Relaxed crystal structures

BaAu2NbS4 (I4/mmm), relaxed in r2SCAN:
{"group": "I4/mmm", "cell": {"a": 7.373, "c": 16.455}, "sites": [["Ba", "4d", 0, 0.5, 0.25], ["Au", "8h", 0.2412, 0.2412, 0], ["Nb", "4e", 0, 0, 0.0979], ["S", "16m", 0.2251, 0.2251, 0.1401]]}

BaAu2NbS4 (I222), relaxed in r2SCAN:
{"group": "I222", "cell": {"a": 7.979, "b": 6.409, "c": 8.231}, "sites": [["Ba", "2a", 0, 0, 0], ["Nb", "2c", 0, 0, 0.5], ["Au", "4j", 0, 0.5, 0.3218], ["S", "8k", 0.1669, 0.2025, 0.3252]]}

BaAu2NbS4 (P-1), relaxed in r2SCAN:
{"group": "P-1", "cell": {"a": 8.906, "b": 6.387, "c": 7.615, "alpha": 105.99, "beta": 92.8, "gamma": 90.85}, "sites": [["Nb", "2i", 0.0986, 0.2058, 0.0026], ["Ba", "2i", 0.633, 0.2775, 0.1152], ["S", "2i", 0.1006, 0.6219, 0.1572], ["S", "2i", 0.9481, 0.1288, 0.2254], ["S", "2i", 0.3109, 0.1625, 0.213], ["S", "2i", 0.6639, 0.7764, 0.1712], ["Au", "2i", 0.0797, 0.7547, 0.4672], ["Au", "2i", 0.2964, 0.174, 0.517]]}

BaAu2NbS4 (Cm), relaxed in r2SCAN:
{"group": "Cm", "cell": {"a": 23.387, "b": 6.615, "c": 21.347, "beta": 99.47}, "sites": [["Nb", "2a", 0.0856, 0, 0.0024], ["Nb", "2a", 0.3342, 0, -0.0053], ["Nb", "2a", 0.5833, 0, 0], ["Nb", "2a", 0.8325, 0, -0.0051], ["Nb", "4b", 0.2068, 0.2494, -0.0012], ["Nb", "4b", 0.4552, 0.2421, -0.003], ["S", "2a", 0.0086, 0, 0.069], ["S", "2a", 0.2617, 0, 0.0698], ["S", "2a", 0.5096, 0, 0.0732], ["S", "2a", 0.7617, 0, 0.072], ["S", "4b", 0.1368, 0.2534, 0.0756], ["S", "4b", 0.3841, 0.2521, 0.0688], ["S", "2a", 0.9912, 0, 0.9278], ["S", "2a", 0.2371, 0, 0.9229], ["S", "2a", 0.4893, 0, 0.9233], ["S", "2a", 0.737, 0, 0.9245], ["S", "4b", 0.1131, 0.2495, 0.9272], ["S", "4b", 0.363, 0.2509, 0.9196], ["Au", "2a", 0.0836, 0, 0.2406], ["S", "2a", -0.0116, 0, 0.2522], ["S", "2a", 0.1784, 0, 0.2253], ["Ba", "2a", 0.5005, 0, 0.2447], ["Ba", "2a", 0.7017, 0, 0.2073], ["Au", "4b", 0.8393, 0.2571, 0.2579], ["S", "2a", 0.8115, 0, 0.3175], ["S", "2a", 0.3676, 0, 0.1955], ["Au", "2a", 0.2202, 0, 0.3299], ["Au", "2a", 0.3601, 0, 0.4018], ["S", "2a", 0.27, 0, 0.4326], ["S", "2a", 0.4537, 0, 0.3787], ["Ba", "2a", 0.7535, 0, 0.4333], ["Ba", "2a", 0.9483, 0, 0.3821], ["Au", "4b", 0.107, 0.2458, 0.3936], ["S", "2a", 0.0812, 0, 0.4615], ["S", "2a", 0.6317, 0, 0.3284], ["Au", "2a", 0.4823, 0, 0.4873], ["Au", "2a", 0.6045, 0, 0.5787], ["S", "2a", 0.5095, 0, 0.5961], ["S", "2a", 0.6967, 0, 0.5542], ["Ba", "2a", 0.0204, 0, 0.5883], ["Ba", "2a", 0.2093, 0, 0.5523], ["Au", "4b", 0.3575, 0.2534, 0.5855], ["S", "2a", 0.3308, 0, 0.6504], ["S", "2a", 0.8846, 0, 0.5186], ["Au", "2a", 0.7398, 0, 0.6596], ["Au", "2a", 0.8705, 0, 0.7328], ["S", "2a", 0.7813, 0, 0.7651], ["S", "2a", 0.9659, 0, 0.7121], ["Ba", "2a", 0.265, 0, 0.7768], ["Ba", "2a", 0.462, 0, 0.7251], ["Au", "4b", 0.6207, 0.2431, 0.7296], ["S", "2a", 0.5904, 0, 0.7915], ["S", "2a", 0.1511, 0, 0.671], ["Au", "2a", 0.9841, 0, 0.8207]]}

BaAu2NbS4 (Cm), relaxed in r2SCAN:
{"group": "Cm", "cell": {"a": 23.638, "b": 6.603, "c": 20.133, "beta": 97.47}, "sites": [["Nb", "2a", 0.0819, 0, 0.0001], ["Nb", "2a", 0.336, 0, 0.0026], ["Nb", "2a", 0.585, 0, 0.001], ["Nb", "2a", 0.8328, 0, 0.0034], ["Nb", "4b", 0.2039, 0.2617, 0.002], ["Nb", "4b", 0.4528, 0.2535, 0.0022], ["S", "2a", 0.0071, 0, 0.0761], ["S", "2a", 0.2566, 0, 0.0744], ["S", "2a", 0.5073, 0, 0.0776], ["S", "2a", 0.7574, 0, 0.0811], ["S", "4b", 0.1318, 0.247, 0.0799], ["S", "4b", 0.3825, 0.25, 0.0826], ["S", "2a", 0.987, 0, 0.9236], ["S", "2a", 0.2422, 0, 0.9286], ["S", "2a", 0.4916, 0, 0.9288], ["S", "2a", 0.7419, 0, 0.9258], ["S", "4b", 0.1146, 0.2492, 0.9216], ["S", "4b", 0.3635, 0.25, 0.9229], ["Au", "2a", 0.9871, 0, 0.2459], ["S", "2a", 0.8907, 0, 0.2527], ["S", "2a", 0.0823, 0, 0.2299], ["Ba", "2a", 0.4134, 0, 0.2455], ["Ba", "2a", 0.6006, 0, 0.2102], ["Au", "4b", 0.7442, 0.247, 0.2384], ["S", "2a", 0.718, 0, 0.3078], ["S", "2a", 0.2806, 0, 0.1802], ["Au", "2a", 0.123, 0, 0.3394], ["Au", "2a", 0.2619, 0, 0.4115], ["S", "2a", 0.1726, 0, 0.4461], ["S", "2a", 0.3543, 0, 0.3847], ["Ba", "2a", 0.6591, 0, 0.4371], ["Ba", "2a", 0.8504, 0, 0.3873], ["Au", "4b", 0.0065, 0.2441, 0.4032], ["S", "2a", 0.976, 0, 0.4735], ["S", "2a", 0.5362, 0, 0.3377], ["Au", "2a", 0.3802, 0, 0.5002], ["Au", "2a", 0.7638, 0, 0.7573], ["S", "2a", 0.856, 0, 0.7309], ["S", "2a", 0.6699, 0, 0.7754], ["Ba", "2a", 0.3426, 0, 0.7476], ["Ba", "2a", 0.1569, 0, 0.7934], ["Au", "4b", 0.0145, 0.2517, 0.7626], ["S", "2a", 0.0419, 0, 0.6943], ["S", "2a", 0.4737, 0, 0.8203], ["Au", "2a", 0.6327, 0, 0.6645], ["Au", "2a", 0.4985, 0, 0.5893], ["S", "2a", 0.588, 0, 0.5555], ["S", "2a", 0.4061, 0, 0.6161], ["Ba", "2a", 0.1001, 0, 0.5617], ["Ba", "2a", 0.9125, 0, 0.6031], ["Au", "4b", 0.7527, 0.2461, 0.5964], ["S", "2a", 0.7839, 0, 0.5272], ["S", "2a", 0.2211, 0, 0.6624], ["Au", "2a", 0.9292, 0, 0.8183]]}

BaAu2NbS4 (P-1), relaxed in r2SCAN:
{"group": "P-1", "cell": {"a": 6.626, "b": 6.087, "c": 39.322, "alpha": 90.74, "beta": 90.07, "gamma": 90.01}, "sites": [["Au", "1a", 0, 0, 0], ["Au", "1c", 0, 0.5, 0], ["Au", "1b", 0, 0, 0.5], ["Au", "1f", 0.5, 0, 0.5], ["S", "2i", 0.0653, 0.2536, 0.0427], ["Ba", "2i", 0.566, 0.2535, 0.0424], ["S", "2i", 0.5036, 0.7534, 0.0412], ["Au", "2i", 0.2579, 0.7574, 0.083], ["Au", "2i", 0.7563, 0.7571, 0.0824], ["S", "2i", 0.0046, 0.7613, 0.1239], ["Ba", "2i", 0.0658, 0.2612, 0.1218], ["S", "2i", 0.5555, 0.2594, 0.1238], ["Au", "2i", 0.5138, 0.0142, 0.1682], ["Au", "2i", 0.5138, 0.5126, 0.1681], ["S", "2i", 0.4792, 0.7666, 0.2124], ["Ba", "2i", -0.0197, 0.7694, 0.2063], ["S", "2i", 1.0023, 0.2696, 0.1997], ["Au", "2i", 0.254, 0.2679, 0.2406], ["Au", "2i", 0.7465, 0.2683, 0.2399], ["S", "2i", 0.5029, 0.2612, 0.2813], ["Ba", "2i", 0.4806, 0.7602, 0.2972], ["S", "2i", -0.0032, 0.9514, 0.3149], ["S", "2i", 0.9987, 0.9685, 0.3664], ["S", "2i", 0.4994, 0.9827, 0.3676], ["S", "2i", 0.2501, 0.4774, 0.3636], ["S", "2i", 0.7473, 0.4778, 0.3636], ["Nb", "2i", 0.9988, 0.3288, 0.4036], ["Nb", "2i", 0.4992, 0.327, 0.4044], ["Nb", "2i", 0.2525, 0.7905, 0.4046], ["Nb", "2i", 0.7459, 0.7902, 0.4046], ["S", "2i", 0.9995, 0.984, 0.4413], ["S", "2i", 0.4994, 0.9854, 0.4423], ["S", "2i", 0.2479, 0.4807, 0.4444], ["S", "2i", 0.7507, 0.4805, 0.4444]]}

BaAu2NbS4 (P1), relaxed in r2SCAN:
{"group": "P1", "cell": {"a": 6.64, "b": 14.699, "c": 19.979, "alpha": 85.38, "beta": 89.93, "gamma": 84.33}, "sites": [["Au", "1a", 0, 0, 0], ["Au", "1a", 0.4944, 0.5003, 0.0058], ["S", "1a", 0.0267, 0.1503, 0.0231], ["S", "1a", 0.5116, 0.6483, 0.0364], ["Ba", "1a", 0.5284, 0.1427, 0.024], ["Ba", "1a", 0.0162, 0.645, 0.0397], ["Au", "1a", 0.0038, 0.1014, 0.1363], ["Au", "1a", 0.531, 0.5958, 0.1479], ["Au", "1a", 0.2585, 0.855, 0.1523], ["Au", "1a", 0.7591, 0.8534, 0.1515], ["Au", "1a", 0.2474, 0.3422, 0.1457], ["Au", "1a", 0.7475, 0.3387, 0.1301], ["S", "1a", 0.0301, 0.7564, 0.1947], ["S", "1a", 0.5256, 0.2313, 0.1643], ["S", "1a", 0.4891, 0.9535, 0.1123], ["S", "1a", -0.0223, 0.4445, 0.1049], ["S", "1a", -0.0127, 0.0515, 0.2491], ["S", "1a", 0.5607, 0.5382, 0.2582], ["Ba", "1a", 0.4899, 0.0351, 0.2568], ["Ba", "1a", 0.0606, 0.5592, 0.2887], ["Au", "1a", 0.0623, 0.1982, 0.2656], ["Au", "1a", 0.5338, 0.6853, 0.2923], ["S", "1a", 0.1433, 0.3465, 0.2703], ["S", "1a", 0.5004, 0.8323, 0.3234], ["Ba", "1a", 0.6266, 0.3246, 0.2965], ["Au", "1a", 0.0127, 0.7976, 0.3054], ["S", "1a", 0.972, 0.8504, 0.9759], ["S", "1a", 0.4724, 0.3529, 0.9745], ["Ba", "1a", 0.4693, 0.8533, 0.9715], ["Ba", "1a", 0.9755, 0.3577, 0.9638], ["Au", "1a", 0.9875, 0.9051, 0.8634], ["Au", "1a", 0.5139, 0.4028, 0.8637], ["Au", "1a", 0.7394, 0.1478, 0.85], ["Au", "1a", 0.2388, 0.1472, 0.8475], ["Au", "1a", 0.7631, 0.6629, 0.8671], ["Au", "1a", 0.2576, 0.6631, 0.8651], ["S", "1a", 0.9679, 0.2485, 0.8104], ["S", "1a", 0.4902, 0.7684, 0.8336], ["S", "1a", 0.5093, 0.0455, 0.884], ["S", "1a", 1.033, 0.5559, 0.899], ["S", "1a", 0.9996, 0.9627, 0.7521], ["S", "1a", 0.5701, 0.4531, 0.7541], ["Ba", "1a", 0.5023, 0.9672, 0.7371], ["Ba", "1a", 1.0681, 0.4515, 0.7418], ["Au", "1a", 1.0065, 0.8102, 0.7303], ["Au", "1a", 0.5127, 0.3126, 0.7157], ["S", "1a", 1.0244, 0.6551, 0.7218], ["S", "1a", 0.3904, 0.184, 0.6796], ["Ba", "1a", 0.5255, 0.662, 0.7055], ["Au", "1a", 0.9293, 0.2194, 0.697], ["S", "1a", 0.0034, 0.8187, 0.4202], ["S", "1a", 0.5033, 0.8199, 0.427], ["S", "1a", 0.2049, 0.0218, 0.4193], ["S", "1a", 0.7022, 0.0217, 0.4193], ["S", "1a", 0.4041, 0.221, 0.4268], ["S", "1a", 0.9021, 0.2218, 0.4256], ["S", "1a", 0.1006, 0.4206, 0.4249], ["S", "1a", 0.6014, 0.4238, 0.4248], ["S", "1a", 0.3006, 0.619, 0.4223], ["S", "1a", 0.8019, 0.6188, 0.4224], ["S", "1a", 0.0054, 0.8065, 0.5741], ["S", "1a", 0.5055, 0.8061, 0.5753], ["S", "1a", 0.2057, 1.0017, 0.5799], ["S", "1a", 0.7093, 1.0011, 0.5798], ["S", "1a", 0.4064, 0.2023, 0.5758], ["S", "1a", 0.9065, 0.2031, 0.5809], ["S", "1a", 0.1044, 0.4038, 0.5816], ["S", "1a", 0.605, 0.4045, 0.5796], ["S", "1a", 0.3015, 0.6024, 0.5801], ["S", "1a", 0.8063, 0.6025, 0.5804], ["Nb", "1a", -0.0286, 0.9489, 0.498], ["Nb", "1a", 0.468, 0.9516, 0.4999], ["Nb", "1a", 0.1678, 0.1388, 0.5012], ["Nb", "1a", 0.6775, 0.1389, 0.5017], ["Nb", "1a", 0.3691, 0.3496, 0.5025], ["Nb", "1a", 0.8675, 0.347, 0.5028], ["Nb", "1a", 0.0682, 0.5459, 0.5024], ["Nb", "1a", 0.5676, 0.5458, 0.502], ["Nb", "1a", 0.2647, 0.7397, 0.5006], ["Nb", "1a", 0.7783, 0.7394, 0.5007]]}

BaAu2NbS4 (P21), relaxed in r2SCAN:
{"group": "P2_1", "cell": {"a": 10.033, "b": 5.884, "c": 20.183, "beta": 93.01}, "sites": [["Ba", "2a", 0.2307, -0.0047, 0.3019], ["Ba", "2a", 0.2404, 0.5717, 0.0202], ["Ba", "2a", 0.2641, 1, 0.7007], ["Au", "2a", 0.0296, 0.8424, 0.1464], ["Au", "2a", 0.0308, 0.3421, 0.1503], ["Au", "2a", 0.3341, 0.5726, 0.8053], ["Au", "2a", 0.3475, 0.1054, 0.8976], ["Au", "2a", 0.3986, 0.0888, 0.1119], ["Au", "2a", 0.4064, 0.6272, 0.2105], ["Nb", "2a", 0.0844, 0.1554, 0.5], ["Nb", "2a", 0.2497, 0.6588, 0.5009], ["Nb", "2a", 0.4159, 0.1554, 0.5], ["S", "2a", 0.0154, 0.614, 0.2397], ["S", "2a", 0.0541, 0.084, 0.0569], ["S", "2a", 0.0739, 0.8226, 0.4237], ["S", "2a", 0.089, 0.8226, 0.5773], ["S", "2a", 0.211, 0.8016, 0.8723], ["S", "2a", 0.2421, 0.3284, 0.4234], ["S", "2a", 0.2577, 0.326, 0.5765], ["S", "2a", 0.2744, 0.3257, 0.1755], ["S", "2a", 0.4086, 0.8217, 0.4245], ["S", "2a", 0.4264, 0.8234, 0.5776], ["S", "2a", 0.4642, 0.3924, 0.731], ["S", "2a", 0.4885, 0.3508, 0.9551]]}
